Relaxed surfaces of BiMnAlO5 (Pbam)

Miller indices refer to the conventional cell with roughly a = 7.5 Å, b = 8.5 Å, c = 5.8 Å. A slab's termination, or an adsorbate's site, needn't be the most stable one. Unless it was free, the lattice is the bulk crystal's, which may come from another functional.

A (100) slab (16 Al, 16 Bi, 16 Mn and 80 O atoms), relaxed in r2SCAN+U:
128
Lattice="8.4724 0 0 0 11.3394 0 0 0 27.9134" pbc="T T F"
O 4.684 0 7.265
O 4.692 2.835 7.266
O 4.684 5.67 7.265
O 4.692 8.505 7.266
Bi 6.908 0 7.571
Bi 6.908 5.67 7.571
O 2.43 1.478 7.867
Al 1.303 2.835 7.913
O 2.43 4.192 7.867
O 2.43 7.148 7.867
Al 1.303 8.505 7.913
O 2.43 9.862 7.867
O 8.429 1.648 8.273
O 8.429 4.022 8.273
O 8.429 7.318 8.273
O 8.429 9.691 8.273
Mn 4.208 1.475 8.367
Mn 4.208 4.195 8.367
Mn 4.208 7.145 8.367
Mn 4.208 9.864 8.367
O 6.07 1.421 9.062
O 6.07 4.248 9.062
O 6.07 7.091 9.062
O 6.07 9.918 9.062
Al 7.276 2.835 9.155
Al 7.276 8.505 9.155
Bi 1.536 0 9.407
Bi 1.536 5.67 9.407
O 3.806 0 9.607
O 3.806 5.67 9.607
O 3.792 2.835 9.65
O 3.792 8.505 9.65
O 7.894 2.835 10.869
O 7.894 8.505 10.869
O 8.006 0 10.954
O 8.006 5.67 10.954
Bi 5.587 0 11.132
Bi 5.587 5.67 11.132
O 1.766 1.483 11.341
Al 3.058 2.835 11.299
O 1.766 4.187 11.341
O 1.766 7.153 11.341
Al 3.058 8.505 11.299
O 1.766 9.857 11.341
Mn 0.006 1.458 12.066
Mn 0.006 4.212 12.066
Mn 0.006 7.127 12.066
Mn 0.006 9.882 12.066
O 4.243 1.634 12.152
O 4.243 4.035 12.152
O 4.243 7.304 12.152
O 4.243 9.705 12.152
O 6.723 1.479 12.855
O 6.723 4.191 12.855
O 6.723 7.148 12.855
O 6.723 9.861 12.855
Al 5.441 2.835 12.96
Al 5.441 8.505 12.96
O 0.437 0 13.231
Bi 2.804 0 13.18
O 0.594 2.835 13.249
O 0.437 5.67 13.231
Bi 2.804 5.67 13.18
O 0.594 8.505 13.249
O 4.674 0 14.682
Bi 7.041 0 14.734
O 4.83 2.835 14.665
O 4.674 5.67 14.682
Bi 7.041 5.67 14.734
O 4.83 8.505 14.665
Al 1.205 2.835 14.953
Al 1.205 8.505 14.953
O 2.487 1.479 15.058
O 2.487 4.191 15.058
O 2.487 7.148 15.058
O 2.487 9.861 15.058
Mn 4.242 1.458 15.847
O 0.007 1.634 15.762
O 0.007 4.035 15.762
Mn 4.242 4.212 15.847
Mn 4.242 7.127 15.847
O 0.007 7.304 15.762
O 0.007 9.705 15.762
Mn 4.242 9.882 15.847
O 6.002 1.483 16.572
Al 7.294 2.835 16.614
O 6.002 4.187 16.572
O 6.002 7.153 16.572
Al 7.294 8.505 16.614
O 6.002 9.857 16.572
Bi 1.351 0 16.781
Bi 1.351 5.67 16.781
O 3.77 0 16.96
O 3.658 2.835 17.045
O 3.77 5.67 16.96
O 3.658 8.505 17.045
O 8.042 0 18.306
O 8.028 2.835 18.263
O 8.042 5.67 18.306
O 8.028 8.505 18.263
Bi 5.772 0 18.507
Bi 5.772 5.67 18.507
Al 3.039 2.835 18.758
Al 3.039 8.505 18.758
O 1.834 1.421 18.851
O 1.834 4.248 18.851
O 1.834 7.091 18.851
O 1.834 9.918 18.851
Mn 8.444 1.475 19.546
Mn 8.444 4.195 19.546
Mn 8.444 7.145 19.546
Mn 8.444 9.864 19.546
O 4.192 1.648 19.64
O 4.192 4.022 19.64
O 4.192 7.318 19.64
O 4.192 9.691 19.64
O 6.666 1.478 20.047
Al 5.539 2.835 20
O 6.666 4.192 20.047
O 6.666 7.148 20.047
Al 5.539 8.505 20
O 6.666 9.862 20.047
Bi 2.672 0 20.342
Bi 2.672 5.67 20.342
O 0.448 0 20.649
O 0.456 2.835 20.648
O 0.448 5.67 20.649
O 0.456 8.505 20.648

A (010) slab (16 Al, 16 Bi, 16 Mn and 80 O atoms), relaxed in r2SCAN+U with the first 76 atoms held:
128
Lattice="7.4061 0 0 0 11.3394 0 0 0 32.8308" pbc="T T F"
Bi 6.36 0 11.466
Bi 6.36 5.67 11.466
O 4.469 1.476 11.808
O 4.469 4.193 11.808
O 4.469 7.146 11.808
O 4.469 9.863 11.808
O 0.766 1.476 12.55
O 0.766 4.193 12.55
O 0.766 7.146 12.55
O 0.766 9.863 12.55
Bi 2.657 0 12.892
Bi 2.657 5.67 12.892
Al 4.52 2.835 13.096
Al 4.52 8.505 13.096
O 6.234 2.835 13.702
O 6.234 8.505 13.702
O 6.258 0 13.854
O 6.258 5.67 13.854
Mn 0 1.465 14.297
O 3.703 1.639 14.297
O 3.703 4.031 14.297
Mn 0 4.205 14.297
Mn 0 7.134 14.297
O 3.703 7.309 14.297
O 3.703 9.701 14.297
Mn 0 9.875 14.297
O 1.148 0 14.74
O 1.148 5.67 14.74
O 1.172 2.835 14.892
O 1.172 8.505 14.892
Al 2.886 2.835 15.499
Al 2.886 8.505 15.499
Bi 4.749 0 15.702
Bi 4.749 5.67 15.702
O 6.64 1.476 16.044
O 6.64 4.193 16.044
O 6.64 7.146 16.044
O 6.64 9.863 16.044
O 2.937 1.476 16.787
O 2.937 4.193 16.787
O 2.937 7.146 16.787
O 2.937 9.863 16.787
Bi 1.046 0 17.128
Bi 1.046 5.67 17.128
Al 6.59 2.835 17.332
Al 6.59 8.505 17.332
O 4.875 2.835 17.938
O 4.875 8.505 17.938
O 4.851 0 18.09
O 4.851 5.67 18.09
Mn 3.703 1.465 18.533
O 0 1.639 18.533
O 0 4.031 18.533
Mn 3.703 4.205 18.533
Mn 3.703 7.134 18.533
O 0 7.309 18.533
O 0 9.701 18.533
Mn 3.703 9.875 18.533
O 2.555 0 18.977
O 2.555 5.67 18.977
O 2.531 2.835 19.129
O 2.531 8.505 19.129
Al 0.817 2.835 19.735
Al 0.817 8.505 19.735
Bi 6.36 0 19.939
Bi 6.36 5.67 19.939
O 4.469 1.476 20.28
O 4.469 4.193 20.28
O 4.469 7.146 20.28
O 4.469 9.863 20.28
O 0.766 1.476 21.023
O 0.766 4.193 21.023
O 0.766 7.146 21.023
O 0.766 9.863 21.023
Bi 2.657 0 21.365
Bi 2.657 5.67 21.365
Bi 4.989 0 7.363
O 6.349 1.614 7.679
O 6.349 9.725 7.679
O 2.895 1.398 8.358
O 2.895 9.941 8.358
Bi 1.192 0 8.521
Al 6.434 2.588 9.142
Al 6.434 8.751 9.142
O 4.703 2.889 9.443
O 4.703 8.45 9.443
O 4.801 0 9.556
O 4.767 5.67 9.61
Mn 3.591 1.468 10.017
Mn 3.591 9.872 10.017
O 0.092 1.482 10.078
O 7.142 3.881 10.149
O 7.142 7.458 10.149
O 0.092 9.858 10.078
Mn 3.706 4.262 10.188
Mn 3.706 7.077 10.188
O 2.464 0 10.497
O 2.532 5.67 10.5
O 2.467 2.892 10.601
O 2.467 8.448 10.601
Al 0.779 2.838 11.259
Al 0.779 8.501 11.259
Al 4.482 2.832 21.572
Al 4.482 8.508 21.572
O 6.17 2.778 22.23
O 6.17 8.561 22.23
O 6.235 0 22.331
O 6.167 5.67 22.334
Mn 0.003 1.408 22.643
Mn 0.003 9.932 22.643
O 3.439 1.789 22.682
O 3.439 9.551 22.682
O 3.795 4.188 22.753
Mn 7.294 4.202 22.814
Mn 7.294 7.138 22.814
O 3.795 7.152 22.753
O 1.064 0 23.221
O 1.098 5.67 23.275
O 1 2.78 23.388
O 1 8.559 23.388
Al 2.731 3.082 23.689
Al 2.731 8.258 23.689
Bi 4.895 5.67 24.31
O 6.598 4.272 24.473
O 6.598 7.068 24.473
O 2.646 4.055 25.152
O 2.646 7.284 25.152
Bi 1.286 5.67 25.468

A (201) slab (16 Al, 16 Bi, 16 Mn and 80 O atoms), relaxed in r2SCAN+U:
128
Lattice="8.4724 0 0 0 13.5437 0 0 0 26.5292" pbc="T T F"
O 2.495 4.252 7.348
O 1.741 11.024 7.348
O 4.743 5.734 7.723
O 7.965 12.505 7.723
Bi 1.494 2.203 7.95
O 3.808 2.187 8.047
Mn 4.226 3.995 8.028
O 0.428 8.959 8.047
Bi 2.742 8.975 7.95
Mn 0.01 10.767 8.028
O 0.166 3.933 8.202
O 4.07 10.705 8.202
Al 1.346 5.282 8.272
Al 2.89 12.054 8.272
O 5.961 3.533 8.55
O 6.747 10.305 8.55
O 2.446 6.586 8.838
O 1.79 13.357 8.838
O 8.413 6.102 9.117
O 4.296 12.874 9.117
O 8.058 1.336 9.203
Bi 5.509 1.366 9.217
O 4.65 8.107 9.203
Bi 7.199 8.138 9.217
Al 7.255 4.61 9.267
Al 5.453 11.382 9.267
Mn 4.262 6.27 9.363
Mn 8.447 13.042 9.363
O 3.64 4.476 9.664
O 0.596 11.248 9.664
O 5.977 5.777 10.064
O 6.732 12.549 10.064
O 1.767 2.387 10.203
O 2.469 9.159 10.203
O 7.839 3.717 10.766
O 4.87 10.489 10.766
Mn 8.466 1.934 10.936
Mn 4.243 8.706 10.936
O 4.324 2.064 10.981
Al 3.043 3.491 11.045
O 8.385 8.836 10.981
Al 1.193 10.263 11.045
Bi 2.792 0.08 11.086
Bi 1.445 6.852 11.086
O 0.469 0.112 11.176
O 3.767 6.884 11.176
O 6.757 1.495 11.613
O 5.952 8.267 11.613
O 1.732 4.652 11.728
O 2.504 11.424 11.728
Bi 5.622 6.025 12.305
O 8.002 6.062 12.311
O 4.707 12.834 12.311
Bi 7.087 12.797 12.305
Al 5.469 2.607 12.403
O 4.223 3.996 12.375
Al 7.24 9.379 12.403
O 0.013 10.768 12.375
Mn 0.005 4.22 12.461
Mn 4.231 10.992 12.461
O 0.675 2.459 12.668
O 3.562 9.231 12.668
O 6.755 3.751 13.132
O 5.954 10.522 13.132
O 2.519 0.366 13.397
O 1.717 7.137 13.397
O 4.911 1.657 13.861
O 7.798 8.429 13.861
Al 1.233 1.509 14.126
Mn 8.467 6.668 14.069
Al 3.003 8.281 14.126
Mn 4.241 13.44 14.069
O 8.459 0.12 14.154
O 0.47 4.826 14.218
Bi 2.851 4.863 14.224
O 4.249 6.892 14.154
Bi 1.385 11.635 14.224
O 3.766 11.598 14.218
O 6.741 6.236 14.801
O 5.968 13.007 14.801
O 2.52 2.621 14.916
O 1.716 9.393 14.916
O 4.706 4.004 15.353
Bi 7.028 4.036 15.444
Bi 5.681 10.808 15.444
O 8.003 10.776 15.353
Al 7.279 0.625 15.484
O 0.088 2.052 15.548
Al 5.43 7.397 15.484
O 4.148 8.824 15.548
Mn 4.23 2.182 15.593
Mn 0.007 8.954 15.593
O 3.602 0.399 15.763
O 0.634 7.171 15.763
O 6.004 1.729 16.326
O 6.705 8.501 16.326
O 2.496 5.111 16.465
O 1.741 11.883 16.465
O 4.833 6.412 16.865
O 7.876 13.184 16.865
Mn 4.211 4.618 17.166
Mn 0.026 11.39 17.166
Bi 1.273 2.75 17.312
O 3.822 2.781 17.326
Al 1.217 6.278 17.262
Bi 2.963 9.522 17.312
O 0.414 9.552 17.326
Al 3.019 13.05 17.262
O 0.059 4.786 17.413
O 4.177 11.558 17.413
O 6.026 4.302 17.691
O 6.683 11.074 17.691
O 1.725 0.583 17.979
O 2.511 7.355 17.979
O 4.402 0.183 18.327
Al 7.126 5.606 18.257
O 8.307 6.955 18.327
Al 5.582 12.377 18.257
Mn 8.463 0.122 18.502
O 8.044 1.929 18.483
Mn 4.246 6.893 18.502
O 4.664 8.701 18.483
Bi 5.73 1.913 18.579
Bi 6.978 8.685 18.579
O 3.729 5.154 18.806
O 0.507 11.926 18.806
O 5.977 6.636 19.181
O 6.731 13.408 19.181

A (110) slab (16 Al, 16 Bi, 16 Mn and 80 O atoms), relaxed in r2SCAN+U with the first 46 atoms held:
128
Lattice="11.2531 0 0 0 11.3394 0 0 0 25.2682" pbc="T T F"
Al 2.5 2.835 11.225
Al 2.5 8.505 11.225
Bi 7.822 0 11.264
Bi 7.822 5.67 11.264
O 3.942 1.639 11.4
O 9.568 1.639 11.4
O 3.942 4.031 11.4
O 9.568 4.031 11.4
O 3.942 7.309 11.4
O 9.568 7.309 11.4
O 3.942 9.701 11.4
O 9.568 9.701 11.4
Bi 0.062 0 11.537
Bi 0.062 5.67 11.537
Al 5.384 2.835 11.576
Al 5.384 8.505 11.576
O 6.32 1.476 12.462
O 6.32 4.193 12.462
O 6.32 7.146 12.462
O 6.32 9.863 12.462
Al 9.935 2.835 12.806
Al 9.935 8.505 12.806
O 1.828 2.835 12.914
O 1.828 8.505 12.914
O 1.927 0 13.032
O 1.927 5.67 13.032
Bi 4.311 0 13.113
Bi 4.311 5.67 13.113
O 8.221 0 13.616
O 10.938 1.476 13.615
O 10.938 4.193 13.615
O 8.221 5.67 13.616
O 10.938 7.146 13.615
O 10.938 9.863 13.615
O 8.351 2.835 13.698
O 8.351 8.505 13.698
Mn 1.505 1.465 14.188
Mn 7.131 1.465 14.188
Mn 1.505 4.205 14.188
Mn 7.131 4.205 14.188
Mn 1.505 7.134 14.188
Mn 7.131 7.134 14.188
Mn 1.505 9.875 14.188
Mn 7.131 9.875 14.188
O 5.912 2.835 14.679
O 5.912 8.505 14.679
O 6.723 0 7.441
O 6.58 2.835 7.422
O 6.723 5.67 7.442
O 6.58 8.504 7.422
Bi 8.917 0 7.71
O 1.873 2.835 7.722
Bi 8.918 5.67 7.71
O 1.873 8.504 7.722
Al 3.594 2.835 7.773
Al 3.594 8.504 7.773
O 1.758 0 7.922
O 1.758 5.67 7.923
O 4.448 1.42 8.14
O 4.448 4.25 8.14
O 4.448 7.089 8.14
O 4.448 9.919 8.14
Mn 0.728 1.429 8.521
Mn 0.729 4.241 8.521
Mn 0.729 7.099 8.521
Mn 0.728 9.91 8.521
Mn 6.282 1.462 8.581
Mn 6.282 4.208 8.581
Mn 6.282 7.132 8.581
Mn 6.282 9.877 8.581
O 10.687 2.835 8.812
O 10.687 8.505 8.812
O 10.752 0 9.008
O 10.752 5.67 9.009
O 8.229 1.463 9.094
O 8.229 4.206 9.094
O 8.229 7.133 9.094
O 8.229 9.876 9.094
Bi 3.44 0 9.744
Bi 3.44 5.67 9.745
O 5.945 0 9.801
O 5.945 5.67 9.802
O 6.08 2.835 9.899
Al 9.273 2.835 9.946
O 6.08 8.505 9.899
Al 9.273 8.505 9.946
O 1.581 1.494 10.373
O 1.58 4.175 10.374
O 1.58 7.164 10.374
O 1.581 9.845 10.373
O 6.077 0 14.829
O 6.077 5.67 14.829
O 3.303 1.454 14.889
O 3.303 4.216 14.889
O 3.303 7.124 14.889
O 3.303 9.885 14.889
O 1.094 0 15.368
Bi 10.04 0 15.419
O 1.088 2.835 15.354
O 1.094 5.67 15.368
Bi 10.04 5.67 15.419
O 1.088 8.505 15.354
Al 4.402 2.835 15.728
Al 4.402 8.505 15.728
O 7.905 1.486 15.925
O 7.905 4.184 15.925
O 7.905 7.156 15.925
O 7.905 9.853 15.925
Al 9.009 2.835 16.417
Al 9.009 8.505 16.417
Bi 3.03 0 16.806
Bi 3.03 5.67 16.806
O 4.812 1.442 16.9
O 10.288 1.645 16.901
O 10.288 4.025 16.901
O 4.812 4.227 16.9
O 4.812 7.112 16.9
O 10.288 7.315 16.901
O 10.288 9.694 16.901
O 4.812 9.897 16.9
Al 0.409 2.835 17.023
Al 0.409 8.505 17.023
Bi 6.396 0 17.073
Bi 6.396 5.67 17.073
O 1.814 2.062 17.854
O 1.814 3.607 17.854
O 1.814 7.732 17.854
O 1.814 9.277 17.854
